Relaxed crystal structures

TaSiO4 (Pmma), relaxed in r2SCAN:
{"group": "Pmma", "cell": {"a": 5.234, "b": 2.816, "c": 10.214}, "sites": [["Ta", "2e", 0.25, 0, 0.1339], ["Si", "2f", 0.25, 0.5, 0.6751], ["O", "2a", 0, 0, 0], ["O", "2e", 0.25, 0, 0.5928], ["O", "4j", 0.0097, 0.5, 0.2368]]}

TaSiO4 (Pnma), relaxed in r2SCAN:
{"group": "Pbnm", "cell": {"a": 11.349, "b": 8.113, "c": 5.991}, "sites": [["Ta", "8d", 0.1249, 0.2519, 0.0229], ["Si", "4c", 0.3832, 0.108, 0.25], ["Si", "4c", 0.8665, 0.0998, 0.25], ["O", "4c", 0.264, 0.2261, 0.25], ["O", "4c", 0.9863, 0.2173, 0.25], ["O", "4c", 0.5028, 0.222, 0.25], ["O", "4c", 0.7471, 0.2143, 0.25], ["O", "8d", 0.1216, 0.4921, 0.0323], ["O", "8d", 0.6288, 0.484, 0.0316]]}

TaSiO4 (C2/m), relaxed in r2SCAN:
{"group": "C2/m", "cell": {"a": 14.281, "b": 6.527, "c": 7.65, "beta": 105.38}, "sites": [["Ta", "4i", 0.0978, 0, 0.9218], ["Ta", "4i", 0.1004, 0, 0.4272], ["Si", "4i", 0.1517, 0.5, 0.0447], ["Si", "4i", 0.1503, 0.5, 0.3533], ["O", "4i", 0.0599, 0, 0.1553], ["O", "4i", 0.0583, 0, 0.6531], ["O", "8j", 0.1006, 0.2961, 0.9405], ["O", "8j", 0.1006, 0.2951, 0.4079], ["O", "4i", 0.2662, 0.5, 0.037], ["O", "4i", 0.2646, 0.5, 0.4768]]}

TaO2 (P21/c), no spin, relaxed in r2SCAN:
{"group": "P2_1/c", "cell": {"a": 5.951, "b": 4.851, "c": 5.69, "beta": 121.56}, "sites": [["Ta", "4e", 0.2314, 0.9789, 0.0126], ["O", "4e", 0.126, 0.2295, 0.2213], ["O", "4e", 0.4053, 0.6981, 0.2974]]}

TaSiO4 (P-1), relaxed in r2SCAN:
{"group": "P-1", "cell": {"a": 33.203, "b": 4.941, "c": 5.559, "alpha": 90.32, "beta": 93.45, "gamma": 90.39}, "sites": [["Ta", "2i", 0.041, 0.0245, 0.854], ["Ta", "2i", 0.0411, 0.4811, 0.3521], ["Ta", "2i", 0.1126, 0.9803, 0.6445], ["Ta", "2i", 0.1114, 0.5157, 0.1464], ["Ta", "2i", 0.194, 0.0016, 0.3393], ["Ta", "2i", 0.1936, 0.5001, 0.8419], ["Si", "2i", 0.2758, 0.2214, 0.6759], ["Si", "2i", 0.3397, 0.4397, 0.3543], ["Si", "2i", 0.3361, -0.0811, 0.0144], ["Si", "2i", 0.4058, 0.7102, 0.6974], ["Si", "2i", 0.4682, 0.0263, 0.4019], ["Si", "2i", 0.4681, 0.5288, 0.0722], ["O", "2i", 0.0154, 0.3111, 0.664], ["O", "2i", 0.0144, 0.1896, 0.1618], ["O", "2i", 0.0567, 0.7834, 0.5839], ["O", "2i", 0.0576, 0.7233, 0.0829], ["O", "2i", 0.0973, 0.2132, 0.9193], ["O", "2i", 0.0952, 0.2814, 0.4213], ["O", "2i", 0.1357, 0.6822, 0.8353], ["O", "2i", 0.1367, 0.82, 0.3325], ["O", "2i", 0.1701, 0.3111, 0.1557], ["O", "2i", 0.1683, 0.1875, 0.6539], ["O", "2i", 0.2067, 0.7969, 0.0748], ["O", "2i", 0.2026, 0.6997, 0.5724], ["O", "2i", 0.2463, 0.1245, 0.4463], ["O", "2i", 0.2467, 0.3582, 0.8667], ["O", "2i", 0.3086, 0.4207, 0.5669], ["O", "2i", 0.2994, -0.0161, 0.8199], ["O", "2i", 0.3229, 0.6527, 0.1557], ["O", "2i", 0.3452, 0.1558, 0.2141], ["O", "2i", 0.382, 0.544, 0.4812], ["O", "2i", 0.3759, 0.8649, 0.8696], ["O", "2i", 0.4337, 0.9389, 0.5813], ["O", "2i", 0.4329, 0.4945, 0.8563], ["O", "2i", 0.4612, 0.3345, 0.3035], ["O", "2i", 0.4644, 0.8405, 0.1603]]}

TaSiO4 (P321), relaxed in r2SCAN:
{"group": "P321", "cell": {"a": 5.06, "c": 45.599}, "sites": [["Ta", "2d", "1/3", "2/3", 0.0227], ["Ta", "2c", 0, 0, 0.0693], ["Ta", "6g", 0.6672, 0.0029, 0.1356], ["Ta", "2d", "1/3", "2/3", 0.1958], ["Si", "2d", "2/3", "1/3", 0.2304], ["Si", "2d", "2/3", "1/3", 0.3006], ["Si", "2d", "1/3", "2/3", 0.3241], ["Si", "2d", "1/3", "2/3", 0.3944], ["Si", "2d", "2/3", "1/3", 0.418], ["Si", "2d", "2/3", "1/3", 0.4882], ["O", "3e", 0.372, 0, 0], ["O", "6g", 0.2963, 0.3405, 0.0517], ["O", "6g", 0.3162, -0.0004, 0.1078], ["O", "6g", 0.3286, 0.9801, 0.1652], ["O", "6g", 0.6112, 0.0092, 0.2182], ["O", "2d", "2/3", "1/3", 0.2655], ["O", "6g", 0.4176, 0, 0.3124], ["O", "2d", "1/3", "2/3", 0.3593], ["O", "6g", 0.5823, 0, 0.4062], ["O", "2d", "2/3", "1/3", 0.4531], ["O", "3f", 0.4177, 0, 0.5]]}

TaSiO4 (P3), relaxed in r2SCAN:
{"group": "P3", "cell": {"a": 5.066, "c": 22.79}, "sites": [["Ta", "1b", "1/3", "2/3", 0.0456], ["Ta", "1a", 0, 0, 0.1392], ["Ta", "3d", 0.6671, 0.0029, 0.2707], ["Ta", "1b", "1/3", "2/3", 0.3918], ["Si", "1c", "2/3", "1/3", 0.4613], ["Si", "1c", "2/3", "1/3", 0.6018], ["Si", "1b", "1/3", "2/3", 0.6487], ["Si", "1b", "1/3", "2/3", 0.7894], ["Si", "1c", "2/3", "1/3", 0.8363], ["Si", "1c", "2/3", "1/3", 0.9768], ["O", "3d", 0.3969, 0.0099, 0.0004], ["O", "3d", 0.2929, 0.34, 0.1031], ["O", "3d", 0.3156, -0.0003, 0.2148], ["O", "3d", 0.3285, 0.979, 0.3297], ["O", "3d", 0.6107, 0.0101, 0.4357], ["O", "1c", "2/3", "1/3", 0.5308], ["O", "3d", 0.4183, -0.0011, 0.624], ["O", "1b", "1/3", "2/3", 0.7184], ["O", "3d", 0.5817, 0.0012, 0.8116], ["O", "1c", "2/3", "1/3", 0.9061]]}

TaSiO4 (P1), relaxed in r2SCAN:
{"group": "P1", "cell": {"a": 5.069, "b": 5.06, "c": 22.533, "alpha": 90.34, "beta": 89.49, "gamma": 120.04}, "sites": [["Ta", "1a", 0.3283, 0.6667, 0.046], ["Ta", "1a", 0.9917, 0.0008, 0.1407], ["Ta", "1a", 0.6547, 0.0047, 0.2737], ["Ta", "1a", 0.9848, 0.6662, 0.2737], ["Ta", "1a", 0.3234, 0.3347, 0.2737], ["Ta", "1a", 0.3167, 0.6692, 0.3963], ["Si", "1a", 0.648, 0.3368, 0.4665], ["Si", "1a", 0.7173, 0.4052, 0.6066], ["Si", "1a", 0.3829, 0.7357, 0.6525], ["Si", "1a", 0.3241, 0.7362, 0.7908], ["Si", "1a", 0.6592, 0.4034, 0.8367], ["Si", "1a", 0.6642, 0.3332, 0.9765], ["O", "1a", 0.3928, 0.0101, 0.0004], ["O", "1a", 0.9862, 0.3865, 0.0004], ["O", "1a", 0.6099, 0.6041, -0.0001], ["O", "1a", 0.2865, 0.3405, 0.1041], ["O", "1a", 0.6534, 0.9537, 0.1041], ["O", "1a", 0.0401, 0.7072, 0.1042], ["O", "1a", 0.3054, 0.0011, 0.2171], ["O", "1a", 0.9901, 0.3174, 0.2171], ["O", "1a", 0.6738, 0.6856, 0.2171], ["O", "1a", 0.3142, 0.9815, 0.3334], ["O", "1a", 1.0064, 0.3517, 0.3334], ["O", "1a", 0.636, 0.6738, 0.3334], ["O", "1a", 0.5938, 0.0135, 0.4404], ["O", "1a", 0.9726, 0.6048, 0.4408], ["O", "1a", 0.3815, 0.3919, 0.4404], ["O", "1a", 0.6387, 0.3315, 0.5369], ["O", "1a", 0.5101, 0.096, 0.6431], ["O", "1a", 0.0766, 0.5338, 0.6143], ["O", "1a", 0.64, 0.6631, 0.6277], ["O", "1a", 0.3118, 0.6489, 0.7211], ["O", "1a", 0.5543, 0.0977, 0.7974], ["O", "1a", -0.0093, 0.6602, 0.8127], ["O", "1a", 0.4297, 0.5341, 0.8276], ["O", "1a", 0.6676, 0.3267, 0.9048]]}

TaO2 (P-3c1), no spin, relaxed in r2SCAN:
{"group": "P-3c1", "cell": {"a": 5.055, "c": 19.819}, "sites": [["Ta", "2b", 0, 0, 0], ["Ta", "4d", "1/3", "2/3", 0.1054], ["Ta", "6f", 0.6693, 0, 0.25], ["O", "12g", 0.2914, 0.3305, 0.0592], ["O", "12g", 0.3364, 0.9829, 0.1838]]}

TaSiO4 (C2), relaxed in r2SCAN:
{"group": "C2", "cell": {"a": 8.643, "b": 5.171, "c": 22.043, "beta": 89.69}, "sites": [["Ta", "4c", 0.9737, 0, 0.066], ["Ta", "4c", 0.6765, -0.0011, 0.0571], ["Ta", "4c", 0.3232, 0.0276, 0.1701], ["Si", "4c", 0.1606, 0.5321, 0.2416], ["Si", "4c", 0.2141, 0.5124, 0.3839], ["Si", "4c", 0.0487, 0.0161, 0.4302], ["O", "2a", 0, 0.2982, 0], ["O", "4c", 0.1571, 0.8325, 0.004], ["O", "4c", 0.3187, 0.7164, 0.1122], ["O", "4c", 0.1594, 0.183, 0.1092], ["O", "4c", 0.4892, 0.1667, 0.1081], ["O", "4c", -0.0045, 0.4283, 0.2171], ["O", "4c", 0.1847, 0.8273, 0.218], ["O", "4c", 0.2929, 0.3434, 0.2139], ["O", "4c", 0.161, 0.5266, 0.3142], ["O", "4c", 0.399, 0.5533, 0.3875], ["O", "4c", 0.1749, 0.2322, 0.412], ["O", "4c", 0.1239, 0.733, 0.4218], ["O", "2b", 0, 0.0527, 0.5]]}

TaSiO4 (P1), relaxed in r2SCAN:
{"group": "P1", "cell": {"a": 5.15, "b": 5.187, "c": 22.338, "alpha": 85.67, "beta": 92.24, "gamma": 120.08}, "sites": [["Ta", "1a", 0.333, 0.652, 0.0456], ["Ta", "1a", 0.0039, 0.9576, 0.1406], ["Ta", "1a", 0.6273, 0.8822, 0.2712], ["Ta", "1a", 0.0298, 0.5657, 0.2715], ["Ta", "1a", 0.3473, 0.2997, 0.2708], ["Ta", "1a", 0.3182, 0.8581, 0.3903], ["Si", "1a", -0.0097, 0.1795, 0.4606], ["Si", "1a", -0.0182, 0.1838, 0.6027], ["Si", "1a", 0.3145, 0.8364, 0.6486], ["Si", "1a", 0.2615, 0.7352, 0.7889], ["Si", "1a", 0.5949, 0.3868, 0.8345], ["Si", "1a", 0.6631, 0.3385, 0.9762], ["O", "1a", 0.4073, 0.008, 0.0001], ["O", "1a", 0.986, 0.3989, 0.0012], ["O", "1a", 0.5958, 0.5863, -0.0003], ["O", "1a", 0.2855, 0.3087, 0.1044], ["O", "1a", 0.6635, 0.9088, 0.1038], ["O", "1a", 0.0645, 0.6871, 0.1054], ["O", "1a", 0.3167, 0.945, 0.2187], ["O", "1a", 0.9913, 0.2298, 0.2164], ["O", "1a", 0.699, 0.6191, 0.2165], ["O", "1a", 0.0221, 0.8943, 0.3216], ["O", "1a", 0.3459, 0.5555, 0.3386], ["O", "1a", 0.6428, 0.2102, 0.3263], ["O", "1a", 0.0528, 0.5123, 0.4381], ["O", "1a", 0.6646, 0.9375, 0.4349], ["O", "1a", 0.2368, 0.114, 0.4332], ["O", "1a", -0.006, 0.1434, 0.532], ["O", "1a", 0.1819, 0.5338, 0.6136], ["O", "1a", 0.6416, 0.0709, 0.6215], ["O", "1a", 0.1044, 0.9862, 0.6392], ["O", "1a", 0.3408, 0.7618, 0.7186], ["O", "1a", 0.3667, 0.0608, 0.8113], ["O", "1a", -0.0976, 0.5318, 0.7962], ["O", "1a", 0.4369, 0.5887, 0.8254], ["O", "1a", 0.6714, 0.3618, 0.904]]}

TaSiO4 (P21), relaxed in r2SCAN:
{"group": "P2_1", "cell": {"a": 10.372, "b": 4.879, "c": 12.963, "beta": 112.91}, "sites": [["Ta", "2a", 0.0661, 0, 0.32], ["Ta", "2a", 0.1603, 0.471, 0.5563], ["Ta", "2a", 0.3368, 0.4658, 0.4597], ["Ta", "2a", 0.4297, 0.8668, 0.6554], ["Si", "2a", 0.0679, 0.7523, 0.0721], ["Si", "2a", 0.1765, 0.9713, 0.7506], ["Si", "2a", 0.3801, 0.8011, 0.2098], ["Si", "2a", 0.449, 0.1377, 0.9268], ["O", "2a", 0.0296, 0.4409, 0.0307], ["O", "2a", 0.0332, 0.1744, 0.4556], ["O", "2a", 0.0431, 0.809, 0.1851], ["O", "2a", 0.0586, 0.7864, 0.7645], ["O", "2a", 0.1257, 0.2627, 0.6874], ["O", "2a", 0.1527, 0.6911, 0.4201], ["O", "2a", 0.2326, 0.1767, 0.3469], ["O", "2a", 0.234, 0.8086, 0.1032], ["O", "2a", 0.2519, 0.7787, 0.6824], ["O", "2a", 0.2917, 0.0307, 0.8756], ["O", "2a", 0.3285, 0.1982, 0.5849], ["O", "2a", 0.3846, 0.6128, 0.3143], ["O", "2a", 0.4523, 0.0962, 0.2408], ["O", "2a", 0.4583, 0.4507, 0.968], ["O", "2a", 0.4796, 0.7552, 0.5319], ["O", "2a", 0.495, 0.6163, 0.1755]]}
